Relaxed structures from a DFT study of an O vacancy near the interface of Al2O3 on GaN(0001)

They can include metastable forms and reference structures, such as a clean host or a free molecule. Learned potentials proposed many of the starting structures, and made any amorphous part.

A periodic cell (Al104Ga150H8N150O157, charge +1, net moment 1 μB), relaxed in HSE06:
569
Lattice="11.037 11.47 0 -11.92 11.47 0 -0.3313 -0.3754 23.6772" pbc="T T T"
N -3.619 5.496 0.043
N 0.789 10.087 0.04
N -4.06 16.973 0.041
N 0.359 21.566 0.043
N 2.526 4.01 0.08
N -0.523 4.784 0.131
N -3.181 13.931 0.121
N 8.299 13.927 0.119
N 2.082 15.474 0.083
N -0.965 16.259 0.129
N 0.339 1.692 0.202
N 4.751 6.269 0.173
N -4.522 8.556 0.155
N 6.965 8.56 0.154
N -7.576 9.368 0.188
N 3.903 9.364 0.19
N -5.383 11.646 0.243
N 6.097 11.643 0.237
N -0.109 13.159 0.201
N 4.304 17.737 0.169
N 1.681 7.063 0.26
N -1.439 7.832 0.296
N -2.329 10.891 0.286
N 9.161 10.895 0.281
N 1.242 18.535 0.258
N -1.871 19.307 0.287
Ga 2.541 10.626 0.744
Ga -6.758 12.961 0.681
Ga 4.715 12.953 0.676
Ga -9.759 13.67 0.708
Ga 1.714 13.663 0.707
Ga -4.566 15.213 0.68
Ga 6.91 15.208 0.677
Ga -1.004 3.009 0.778
Ga 1.225 5.244 0.807
Ga -1.905 6.003 0.805
Ga -4.925 6.751 0.773
Ga 3.479 7.574 0.823
Ga 0.337 8.357 0.837
Ga -5.813 9.831 0.833
Ga 5.666 9.829 0.83
Ga -8.93 10.633 0.751
Ga -0.517 11.337 0.801
Ga -1.447 14.482 0.778
Ga -7.608 15.942 0.754
Ga 3.868 15.94 0.752
Ga 0.783 16.715 0.806
Ga -2.343 17.479 0.802
Ga -5.363 18.226 0.776
Ga 3.04 19.046 0.821
Ga -0.097 19.832 0.836
Ga -0.95 22.812 0.806
Ga -2.799 9.086 0.888
Ga 8.688 9.088 0.882
Ga -3.622 12.204 0.859
Ga 7.858 12.2 0.854
N 2.112 2.206 2.679
N -0.98 2.973 2.727
N 4.305 4.494 2.718
N 1.225 5.264 2.748
N -4.952 6.789 2.734
N 6.529 6.79 2.736
N -8.938 10.626 2.715
N 2.536 10.623 2.709
N -0.53 11.375 2.744
N 10.953 11.377 2.746
N -6.737 12.918 2.673
N 4.739 12.913 2.666
N 1.667 13.672 2.677
N -1.423 14.446 2.729
N -4.527 15.204 2.682
N 6.949 15.2 2.676
N 3.861 15.961 2.715
N 0.783 16.735 2.748
N -1.871 6.016 2.754
N 3.434 7.564 2.76
N 0.348 8.332 2.772
N -2.762 9.093 2.811
N 8.721 9.093 2.806
N -5.834 9.858 2.769
N 5.645 9.856 2.765
N -3.636 12.166 2.786
N 7.843 12.162 2.78
N -2.311 17.489 2.754
N 2.993 19.036 2.759
N -0.09 19.804 2.771
Ga -8.489 12.41 3.349
Ga 2.986 12.406 3.344
Ga -6.282 14.69 3.34
Ga 5.194 14.686 3.333
Ga 0.352 1.7 3.363
Ga 2.548 3.979 3.366
Ga -0.541 4.751 3.387
Ga -3.643 5.499 3.361
Ga 4.761 6.276 3.361
Ga 1.668 7.046 3.394
Ga -1.427 7.804 3.39
Ga -4.528 8.57 3.409
Ga 6.955 8.571 3.407
Ga -7.612 9.359 3.378
Ga 3.865 9.359 3.373
Ga 0.791 10.114 3.403
Ga -2.305 10.886 3.403
Ga 9.177 10.885 3.399
Ga -5.416 11.658 3.374
Ga 6.062 11.656 3.369
Ga -0.092 13.168 3.361
Ga -3.198 13.958 3.378
Ga 8.28 13.955 3.371
Ga 2.104 15.447 3.362
Ga -0.982 16.223 3.39
Ga -4.082 16.973 3.366
Ga 4.318 17.743 3.359
Ga 1.229 18.516 3.395
Ga -1.864 19.276 3.391
Ga 0.354 21.584 3.405
N 0.344 1.693 5.321
N 2.539 3.983 5.327
N -0.542 4.748 5.339
N -3.637 5.514 5.314
N 4.755 6.29 5.317
N 1.658 7.041 5.342
N -1.425 7.806 5.34
N -7.616 9.355 5.332
N 3.861 9.355 5.325
N 0.778 10.105 5.347
N 9.18 10.879 5.347
N 6.071 11.648 5.32
N -5.409 11.652 5.326
N -8.498 12.406 5.311
N 2.977 12.402 5.305
N -0.1 13.161 5.32
N -3.187 13.939 5.339
N 8.291 13.938 5.327
N -6.282 14.695 5.305
N 5.195 14.69 5.295
N 2.093 15.45 5.322
N -0.983 16.219 5.345
N -4.077 16.987 5.321
N 4.312 17.757 5.314
N 1.218 18.511 5.344
N -1.862 19.277 5.343
N 0.341 21.574 5.349
N -4.522 8.587 5.354
N 6.962 8.587 5.352
N -2.303 10.881 5.353
Ga 4.313 4.503 5.935
Ga 3.425 7.567 5.949
Ga 4.739 12.914 5.949
Ga 3.868 15.965 5.927
Ga -0.092 -0.087 5.988
Ga 2.1 2.2 5.976
Ga -0.978 2.963 5.974
Ga 1.217 5.259 5.982
Ga -1.875 6.021 5.963
Ga -4.955 6.792 5.952
Ga 6.524 6.796 5.955
Ga 0.336 8.32 5.982
Ga -2.741 9.09 5.974
Ga 8.741 9.091 5.975
Ga -5.85 9.871 5.969
Ga 5.627 9.867 5.962
Ga -8.938 10.628 5.978
Ga 2.539 10.626 5.976
Ga -0.537 11.384 5.992
Ga -3.641 12.149 5.971
Ga 7.841 12.149 5.961
Ga -6.737 12.918 5.956
Ga 1.658 13.667 5.973
Ga -1.415 14.432 5.979
Ga -4.52 15.209 5.961
Ga 6.957 15.204 5.952
Ga 0.779 16.728 5.987
Ga -2.314 17.494 5.969
Ga 2.986 19.034 5.953
Ga -0.101 19.789 5.987
N 2.092 2.199 7.941
N -0.972 2.952 7.934
N -4.076 3.734 7.903
N 4.313 4.519 7.888
N -1.88 6.016 7.914
N -4.947 6.81 7.898
N 6.53 6.816 7.905
N -8.058 7.569 7.904
N 3.414 7.571 7.899
N 0.334 8.31 7.935
N -2.726 9.088 7.925
N -5.856 9.888 7.922
N 5.62 9.874 7.912
N -8.95 10.627 7.931
N 2.525 10.621 7.929
N -12.001 11.37 7.944
N -0.529 11.372 7.949
N -3.645 12.137 7.931
N 7.844 12.136 7.915
N -6.752 12.923 7.91
N 4.726 12.914 7.898
N 1.649 13.663 7.936
N -1.406 14.42 7.943
N -4.516 15.211 7.919
N 3.864 15.974 7.873
N -2.322 17.49 7.923
N -0.1 19.78 7.943
N -3.162 20.559 7.927
N 1.207 5.256 7.953
N 0.769 16.727 7.961
Ga -2.751 2.449 8.537
Ga 2.564 3.985 8.533
Ga -6.718 6.292 8.487
Ga 4.755 6.317 8.498
Ga -4.511 8.613 8.515
Ga 6.972 8.619 8.519
Ga -7.623 9.357 8.544
Ga 3.851 9.352 8.546
Ga -3.186 13.92 8.535
Ga -6.294 14.703 8.515
Ga 5.184 14.696 8.506
Ga 2.121 15.442 8.538
Ga 0.333 1.668 8.608
Ga -0.582 4.746 8.575
Ga -3.643 5.522 8.553
Ga 1.663 7.053 8.561
Ga -1.425 7.784 8.577
Ga -10.695 10.081 8.609
Ga 0.778 10.079 8.606
Ga -2.296 10.875 8.578
Ga 9.188 10.879 8.573
Ga -5.424 11.677 8.583
Ga 6.063 11.665 8.553
Ga -8.502 12.398 8.582
Ga 2.975 12.394 8.582
Ga -0.097 13.133 8.625
Ga -1.021 16.217 8.575
Ga -4.088 17.004 8.561
Ga 1.229 18.522 8.573
Ga -1.86 19.258 8.584
N -6.705 6.307 10.412
N 4.768 6.35 10.438
N -4.506 8.663 10.448
N 5.179 14.709 10.438
N -2.746 2.451 10.476
N 2.602 3.986 10.496
N -3.671 5.523 10.516
N 1.668 7.022 10.539
N -1.428 7.748 10.53
N 6.988 8.672 10.454
N -7.635 9.365 10.487
N 3.838 9.358 10.497
N -2.281 10.882 10.527
N 9.216 10.888 10.522
N 6.042 11.705 10.501
N 2.951 12.386 10.541
N -3.179 13.925 10.474
N -6.299 14.723 10.461
N 2.148 15.439 10.5
N -4.123 17.012 10.534
N -1.855 19.224 10.543
N 0.325 1.635 10.597
N -0.608 4.74 10.554
N -10.68 10.017 10.578
N 0.786 10.013 10.571
N -5.468 11.737 10.558
N -8.531 12.396 10.551
N -0.101 13.096 10.626
N -1.052 16.214 10.556
N 1.249 18.495 10.56
Ga 1.214 5.215 11.001
Ga -4.521 15.189 11.027
Ga 0.778 16.683 11.001
Ga 2.092 2.219 11.145
Ga -1.014 2.928 11.139
Ga -4.096 3.711 11.05
Ga 4.371 4.581 11.057
Ga -4.973 6.859 11.058
Ga 6.502 6.891 11.089
Ga -7.994 7.572 11.088
Ga -2.721 9.1 11.088
Ga 8.774 9.117 11.089
Ga -5.86 9.912 11.069
Ga 5.617 9.916 11.064
Ga -1.44 14.396 11.129
Ga 3.925 16.015 11.067
Ga 3.442 7.574 11.158
Ga 0.318 8.231 11.235
Ga -8.946 10.602 11.206
Ga 2.521 10.602 11.203
Ga -3.646 12.145 11.175
Ga 7.833 12.139 11.168
Ga -6.828 13.02 11.206
Ga 4.704 12.971 11.163
Ga 1.677 13.676 11.197
Ga -1.952 6.015 11.267
Ga -11.991 11.277 11.281
Ga -0.526 11.259 11.291
Ga -2.391 17.493 11.265
Ga -0.105 19.704 11.251
H -3.574 12.125 12.715
H 7.873 12.093 12.71
O 1.135 5.012 12.839
O -4.897 7.345 12.828
O 6.573 7.475 12.849
O 0.662 16.503 12.835
O -7.603 7.462 12.891
O -2.423 8.938 12.915
O -6.153 9.935 12.886
O 5.283 10.007 12.883
O -4.568 14.79 12.858
O 6.875 14.82 12.873
O 4.3 16.191 12.92
O -6.994 16.34 12.864
O -2.823 20.46 12.926
O 1.827 2.423 12.974
O 4.388 13.311 12.967
O -7.317 13.631 13.039
O 1.421 13.931 13.042
O -1.064 3.005 13.08
O -2.434 6.121 13.134
O 0.216 7.832 13.138
O -0.275 10.68 13.088
O -8.894 10.837 13.094
O 2.521 10.808 13.087
O -1.495 14.463 13.076
O -2.905 17.615 13.132
O -0.664 22.209 13.085
O -0.21 19.332 13.175
Al -3.346 7.645 13.659
Al 5.165 14.731 13.746
Al -6.203 14.862 13.7
Al -3.739 19.165 13.668
Al 0.56 3.555 13.771
Al -6.181 8.319 13.806
Al 0.096 15.054 13.784
Al -2.74 2.91 13.882
Al 0.86 6.377 13.914
Al 5.442 8.513 13.916
Al -3.14 14.351 13.866
Al 3.575 17.494 13.922
Al 0.392 17.844 13.942
Al -7.307 10.797 13.964
Al 4.118 10.994 13.958
Al -0.933 9.166 14.064
Al -1.316 20.716 14.057
Al 4.111 5.696 14.202
Al 1.101 11.064 14.291
Al -10.325 11.187 14.291
Al -8.907 13.88 14.319
Al 2.404 13.835 14.537
O 2.486 6.29 14.707
O -0.252 5.258 14.841
O -4.526 8.592 14.842
O -3.256 12.807 14.757
O 8.246 12.811 14.758
O -0.738 16.688 14.82
O 1.976 17.652 14.775
Al -2.117 5.741 14.913
O 7.015 8.666 14.89
O -6.369 11.929 14.937
Al -2.591 17.208 14.917
O 5.081 6.941 14.962
O -7.225 9.361 14.996
O 4.261 9.456 14.97
O 5.154 11.92 15.048
O 3.685 15.022 15.007
O -7.79 15.447 14.981
O -6.391 6.812 15.053
O -1.852 7.629 15.098
O -2.293 19.097 15.106
O 0.46 0.831 15.162
O -2.497 4.032 15.172
O 0.678 9.557 15.22
O -2.054 10.234 15.195
O 9.498 10.284 15.229
O 0.004 12.205 15.187
O 2.686 12.171 15.182
O -8.821 12.272 15.175
O 6.228 14.442 15.226
O -5.329 14.46 15.234
O -2.987 15.491 15.153
O 0.297 21.145 15.228
O 1.507 3.155 15.271
Al -1.762 11.946 15.364
Al 9.755 12.021 15.374
O 0.917 14.577 15.359
Al -4.894 12.628 15.563
Al 6.628 12.65 15.605
O -4.43 17.412 15.65
O -3.937 5.946 15.671
Al -3.533 9.625 15.914
Al 8.044 9.659 15.98
Al -4.989 7.304 16.126
Al 6.539 7.348 16.151
Al -4.008 4.228 16.282
Al -4.469 15.69 16.296
Al 2.442 6.571 16.476
O -4.23 11.083 16.524
Al -7.409 12.312 16.456
Al 4.115 12.319 16.518
Al 1.959 17.943 16.525
Al 0.726 2.064 16.585
Al -0.116 5.177 16.641
O 7.314 11.102 16.583
Al 0.186 13.414 16.64
Al -0.617 16.503 16.624
Al -7.424 9.135 16.688
Al 4.092 9.202 16.669
Al 3.911 15.418 16.733
O -1.08 1.556 16.804
O 0.744 6.688 16.796
O 2.631 8.263 16.832
O -1.584 12.891 16.826
Al -7.573 15.504 16.768
O -8.923 8.206 16.852
Al 0.933 8.98 16.875
O -2.211 17.269 16.925
O 0.288 17.923 16.917
Al 0.543 20.613 16.881
O -1.726 5.852 16.963
Al -1.899 7.628 17.027
Al -2.277 19.054 17.045
O -3.543 8.28 17.078
O -3.926 19.741 17.095
O -5.772 12.883 17.167
O 5.755 12.921 17.222
O -8.073 13.884 17.211
O 5.335 8.053 17.336
O 3.391 13.819 17.294
O 3.209 5.286 17.397
O -6.17 8.025 17.352
O -0.765 8.922 17.442
O -7.509 10.758 17.431
O -5.992 16.028 17.395
O 5.488 15.982 17.373
O 2.793 16.672 17.415
O -1.141 20.375 17.421
O 0.162 3.664 17.463
O 4.02 10.774 17.486
O -0.471 14.995 17.5
O -2.949 3.839 17.761
O -3.415 15.275 17.76
Al -1.923 2.465 18.014
Al -4.767 11.822 18.05
Al -2.344 13.92 18.01
Al 6.734 11.835 18.092
O 1.072 12.848 18.118
O -10.348 12.911 18.099
O 1.521 9.818 18.454
O -9.923 9.881 18.467
Al -2.415 5.37 18.7
O -3.422 12.647 18.728
Al -2.855 16.809 18.694
O 8.091 12.659 18.75
Al -8.627 13.8 18.909
O -1.804 7.223 19.012
Al 2.856 13.781 18.98
O -2.213 18.652 18.962
Al -6.415 7.675 19.075
Al 5.072 7.693 19.065
Al -1.217 9.32 19.128
Al -1.607 20.828 19.096
O -5.577 10.797 19.231
Al 1.088 11.422 19.193
Al -10.356 11.485 19.195
Al -6.026 16.118 19.236
Al 5.449 16.106 19.204
Al 0.343 3.517 19.349
O 2.168 3.703 19.346
Al -7.391 10.663 19.348
O 5.937 10.799 19.268
O -0.639 11.028 19.324
O -12.084 11.072 19.276
O 1.687 15.139 19.344
O -0.757 4.984 19.416
Al 2.925 5.352 19.391
O -6.833 6.009 19.426
O 4.644 6.027 19.416
O 1.651 6.657 19.436
O -7.74 8.824 19.4
O 3.747 8.826 19.42
O -2.808 10.129 19.376
O 8.716 10.129 19.365
Al 4.115 10.661 19.384
Al -0.135 14.929 19.389
O -1.204 16.419 19.432
Al 2.486 16.782 19.38
O -0.882 2.241 19.456
O -1.366 13.664 19.5
O 1.239 18.116 19.46
Al 1.933 8.46 19.65
O -8.512 12.094 19.578
O 2.951 12.061 19.603
Al 1.495 19.924 19.641
O -3.941 5.197 19.707
Al -2.072 11.975 19.685
Al 9.456 12.013 19.689
O -7.114 14.742 19.652
O 4.361 14.743 19.677
O -4.371 16.668 19.711
Al -0.219 6.683 19.832
Al -0.636 18.13 19.795
O -4.994 8.107 19.945
O 6.5 8.106 19.935
Al -4.379 9.698 19.878
Al 7.146 9.685 19.871
O 0.097 8.506 20.094
O -0.333 19.975 20.052
O -10.333 11.207 21.128
O 1.143 11.173 21.132
O 0.548 3.653 21.293
O 3.046 5.156 21.306
O -7.512 10.627 21.313
O 3.983 10.622 21.332
O -5.187 13.578 21.348
O 6.295 13.572 21.348
O 0.093 15.095 21.312
O 2.604 16.596 21.303
O -2.615 12.104 21.415
O 8.902 12.119 21.411
O 2.038 8.646 21.467
O -9.447 8.664 21.459
O 2.957 13.75 21.548
O 5.362 16.245 21.533
O -6.116 16.251 21.511
O -1.142 17.788 21.539
O -2.509 3.859 21.586
O -0.717 6.313 21.56
O -4.253 9.764 21.645
O 7.27 9.755 21.636
O -8.509 13.763 21.563
Al -6.687 14.413 21.554
Al 4.796 14.415 21.563
O -2.954 15.33 21.593
Al -3.878 5.13 21.656
O -3.472 6.923 21.731
O -6.664 7.646 21.741
O 4.835 7.648 21.744
Al -8.752 11.938 21.687
Al 2.716 11.921 21.678
Al -4.311 16.603 21.658
O -3.894 18.397 21.725
O -1.868 20.744 21.745
O -1.464 9.263 21.75
Al 0.47 9.589 21.77
Al 0.044 21.081 21.775
Al 2.242 3.654 21.865
Al -0.866 4.516 21.929
Al -4.859 8.072 21.896
Al 6.638 8.075 21.896
Al -3.578 13.611 21.913
Al 7.904 13.613 21.914
Al 1.791 15.108 21.872
Al -1.31 15.992 21.924
Al 4.482 5.904 21.992
Al -7.824 9.012 22.012
Al 3.66 9.003 22.013
Al 4.032 17.365 21.984
Al -1.865 7.527 22.15
Al -2.725 10.48 22.144
Al 8.786 10.488 22.14
Al -2.283 19.002 22.138
H -0.015 1.296 22.86
H 1.348 6.714 22.92
H -5.676 11.238 22.902
H 5.8 11.237 22.896
H -0.464 12.765 22.859
H 0.907 18.184 22.917
N -8.825 11.986 23.659
N 2.647 11.981 23.654
N -6.659 14.342 23.657
N 4.815 14.335 23.653
